Relaxed crystal structures

FeAlGe (I4mm), relaxed in r2SCAN:
{"group": "I4mm", "cell": {"a": 3.162, "c": 7.844}, "sites": [["Fe", "2a", 0, 0, 0], ["Al", "2a", 0, 0, 0.3347], ["Ge", "2a", 0, 0, 0.6527]]}

FeGaGe (I4mm), relaxed in r2SCAN:
{"group": "I4mm", "cell": {"a": 3.213, "c": 7.895}, "sites": [["Fe", "2a", 0, 0, 0], ["Ga", "2a", 0, 0, 0.3337], ["Ge", "2a", 0, 0, 0.6513]]}

FeAlSn (I4mm), relaxed in r2SCAN:
{"group": "I4mm", "cell": {"a": 3.314, "c": 8.594}, "sites": [["Fe", "2a", 0, 0, 0], ["Al", "2a", 0, 0, 0.3627], ["Sn", "2a", 0, 0, 0.6706]]}

FeGaSi (I4mm), relaxed in r2SCAN:
{"group": "I4mm", "cell": {"a": 3.087, "c": 7.765}, "sites": [["Fe", "2a", 0, 0, 0], ["Ga", "2a", 0, 0, 0.3261], ["Si", "2a", 0, 0, 0.6414]]}

FeGaSn (I4mm), relaxed in r2SCAN:
{"group": "I4mm", "cell": {"a": 3.376, "c": 8.674}, "sites": [["Fe", "2a", 0, 0, 0], ["Ga", "2a", 0, 0, 0.3634], ["Sn", "2a", 0, 0, 0.6719]]}

MnSi2 (I4/mmm), relaxed in r2SCAN:
{"group": "I4/mmm", "cell": {"a": 3.093, "c": 7.302}, "sites": [["Mn", "2a", 0, 0, 0], ["Si", "4e", 0, 0, 0.3375]]}
